Relaxed structures: P63/mmc Cr2AlC(0001) on P6/mmm LaZn5(0001)

4 cells of Cr2AlC(0001) on 1 of LaZn5(0001), with [2-1-10] along [11-20]; the film is strained by −4.2% and −4.2% in the plane and +2.0% along its normal. The learned potential PET-MAD placed the film on the substrate, for up to three pairs of terminations. DFT then relaxed up to 6 Å on each side of the interface, with the rest of the substrate held and the rest of the film rigid, and the same atoms of each slab alone.

The interface (8 Al, 8 C, 16 Cr, 3 La and 15 Zn atoms), relaxed in r2SCAN+rVV10:
50
Lattice="5.4098 0 0 -2.7049 4.685 0 0 0 38.4" pbc="T T F"
La 0.001 0.002 7.587
Zn 2.709 1.568 7.58
Zn 0 3.121 7.577
Zn 2.696 0 9.666
Zn -1.352 2.342 9.671
Zn 1.349 2.341 9.668
La 0 0.002 11.773
Zn 2.702 1.559 11.764
Zn 0.001 3.123 11.763
Zn 4.056 2.343 13.848
Zn -0.003 4.683 13.849
Zn 1.349 2.343 13.852
Zn 2.704 1.56 15.883
Zn -0.005 3.123 15.902
La 2.701 4.684 16.084
Zn -1.347 2.345 17.967
Zn 1.339 2.346 17.967
Zn -0.003 4.673 17.967
Cr -0.004 1.526 20.019
Cr 2.7 1.56 20.048
Cr -1.387 3.919 20.02
Cr 1.377 3.918 20.02
C 1.35 0.78 21.14
C 4.051 0.779 21.139
C -0.004 3.121 21.069
C 2.7 3.118 21.141
Cr -1.344 2.348 22.24
Cr 1.337 2.346 22.239
Cr -0.006 4.667 22.24
Cr 2.699 4.683 22.262
Al -0.004 1.562 24.364
Al 2.7 1.559 24.355
Al -1.355 3.9 24.363
Al 1.345 3.9 24.364
Cr 1.348 2.339 26.467
Cr 4.053 2.339 26.467
Cr -0.004 4.682 26.467
Cr 2.7 4.682 26.467
C 1.348 0.778 27.588
C 4.053 0.778 27.588
C -0.005 3.12 27.588
C 2.7 3.12 27.588
Cr -0.004 1.558 28.695
Cr 2.701 1.558 28.695
Cr -1.357 3.9 28.695
Cr 1.348 3.9 28.695
Al 1.343 2.34 30.868
Al 4.048 2.34 30.868
Al -0.01 4.683 30.868
Al 2.695 4.683 30.868

The strained slab of P63/mmc Cr2AlC(0001) alone (8 Al, 8 C and 16 Cr atoms), relaxed in r2SCAN+rVV10:
32
Lattice="5.4098 0 0 -2.7049 4.685 0 0 0 24" pbc="T T F"
Cr -0.01 1.558 6.593
Cr 2.695 1.558 6.593
Cr -1.363 3.9 6.593
Cr 1.342 3.9 6.593
C 1.343 0.777 7.662
C 4.048 0.777 7.662
C -0.01 3.119 7.662
C 2.695 3.119 7.662
Cr 1.344 2.337 8.803
Cr 4.049 2.337 8.803
Cr -0.009 4.68 8.803
Cr 2.696 4.68 8.803
Al -0.007 1.555 10.915
Al 2.697 1.555 10.915
Al -1.36 3.898 10.915
Al 1.345 3.898 10.915
Cr 1.345 2.336 13.021
Cr 4.049 2.336 13.021
Cr -0.008 4.678 13.021
Cr 2.697 4.678 13.021
C 1.344 0.774 14.143
C 4.049 0.774 14.143
C -0.008 3.117 14.143
C 2.697 3.117 14.143
Cr -0.008 1.554 15.25
Cr 2.697 1.554 15.25
Cr -1.36 3.897 15.25
Cr 1.345 3.897 15.25
Al 1.339 2.337 17.422
Al 4.044 2.337 17.422
Al -0.013 4.679 17.422
Al 2.692 4.679 17.422

The interface (8 Al, 8 C, 16 Cr, 3 La and 15 Zn atoms), relaxed in r2SCAN+rVV10:
50
Lattice="5.4098 0 0 -2.7049 4.685 0 0 0 38.4" pbc="T T F"
Zn 1.352 2.348 7.42
Zn 4.053 2.34 7.421
Zn 0 4.683 7.422
La 0.001 0.001 9.511
Zn 2.703 1.562 9.586
Zn 0.001 3.123 9.585
Zn 2.705 0 11.632
Zn -1.351 2.341 11.633
Zn 1.353 2.344 11.633
Zn 2.698 1.565 13.729
Zn 0.009 3.119 13.728
La -2.704 4.684 13.716
Zn -1.352 2.342 15.813
Zn 1.353 2.341 15.825
Zn 0 4.684 15.813
La -2.704 4.684 17.689
Zn 2.709 1.558 18
Zn -0.003 3.124 18.009
Cr 1.358 2.337 20.131
Cr 4.057 2.34 20.128
Cr 0 4.684 20.128
Cr -2.702 4.681 20.225
C 2.708 1.558 21.242
C 0.002 1.575 21.258
C -1.334 3.891 21.262
C 1.34 3.893 21.258
Cr 1.363 0.782 22.383
Cr 4.052 0.782 22.383
Cr 0.004 3.119 22.393
Cr 2.708 3.11 22.383
Al 1.357 2.337 24.499
Al 4.058 2.338 24.499
Al -2.703 4.682 24.493
Al 0.002 4.684 24.499
Cr 1.355 0.777 26.604
Cr 4.06 0.777 26.604
Cr 0.003 3.119 26.604
Cr 2.708 3.119 26.604
C 0.003 1.558 27.725
C 2.708 1.558 27.725
C -1.35 3.901 27.725
C 1.355 3.901 27.725
Cr -1.349 2.338 28.832
Cr 1.356 2.338 28.832
Cr -2.702 4.681 28.832
Cr 0.003 4.681 28.832
Al 1.35 0.778 31.004
Al 4.055 0.778 31.004
Al -0.003 3.12 31.004
Al 2.702 3.12 31.004

The interface (8 Al, 8 C, 16 Cr, 3 La and 15 Zn atoms), relaxed in r2SCAN+rVV10:
50
Lattice="5.4098 0 0 -2.7049 4.685 0 0 0 38.4" pbc="T T F"
La 0.001 0.002 7.598
Zn 2.709 1.568 7.591
Zn 0 3.121 7.588
Zn 2.696 0 9.677
Zn -1.352 2.342 9.682
Zn 1.349 2.341 9.678
La 0 0.002 11.784
Zn 2.702 1.559 11.774
Zn 0.001 3.123 11.774
Zn 2.703 0 13.864
Zn 1.352 2.342 13.864
Zn 4.055 2.342 13.863
Zn 2.705 1.56 15.919
Zn -0.004 3.123 15.918
La 2.703 4.684 16
Zn 1.349 2.341 17.977
Zn 4.056 2.343 17.974
Zn -0.004 4.682 17.974
Al -0.004 1.557 20.112
Al -1.357 3.902 20.113
Al 1.35 3.902 20.112
Al 2.7 1.559 20.171
Cr 2.704 4.68 22.147
Cr -1.348 2.341 22.194
Cr 1.345 2.342 22.193
Cr -0.001 4.674 22.194
C 1.346 0.776 23.303
C 4.058 0.775 23.303
C -0.003 3.12 23.322
C 2.701 3.124 23.303
Cr -0.005 1.554 24.431
Cr 2.7 1.559 24.426
Cr -1.362 3.904 24.429
Cr 1.351 3.904 24.431
Al 1.348 2.339 26.531
Al 4.053 2.339 26.531
Al -0.004 4.681 26.531
Al 2.701 4.681 26.531
Cr 0.001 1.559 28.636
Cr 2.705 1.559 28.636
Cr -1.352 3.901 28.636
Cr 1.353 3.901 28.636
C 1.352 0.779 29.782
C 4.057 0.779 29.782
C 0 3.121 29.782
C 2.705 3.121 29.782
Cr 1.353 2.34 30.87
Cr 4.058 2.34 30.87
Cr 0 4.683 30.87
Cr 2.705 4.683 30.87

The strained slab of P63/mmc Cr2AlC(0001) alone (8 Al, 8 C and 16 Cr atoms), relaxed in r2SCAN+rVV10:
32
Lattice="5.4098 0 0 -2.7049 4.685 0 0 0 24" pbc="T T F"
Al -0.006 1.556 6.614
Al 2.699 1.556 6.614
Al -1.359 3.898 6.614
Al 1.346 3.898 6.614
Cr 1.349 2.335 8.729
Cr 4.054 2.335 8.729
Cr -0.003 4.677 8.729
Cr 2.702 4.677 8.729
C 1.346 0.775 9.856
C 4.051 0.775 9.856
C -0.006 3.117 9.856
C 2.699 3.117 9.856
Cr -0.009 1.557 10.978
Cr 2.696 1.557 10.977
Cr -1.362 3.9 10.978
Cr 1.343 3.9 10.978
Al 1.343 2.337 13.083
Al 4.048 2.337 13.083
Al -0.009 4.68 13.083
Al 2.696 4.68 13.083
Cr -0.005 1.557 15.188
Cr 2.7 1.557 15.188
Cr -1.357 3.9 15.188
Cr 1.348 3.9 15.188
C 1.347 0.777 16.335
C 4.052 0.777 16.335
C -0.005 3.119 16.335
C 2.7 3.119 16.335
Cr 1.347 2.339 17.422
Cr 4.052 2.339 17.422
Cr -0.005 4.681 17.422
Cr 2.7 4.681 17.422
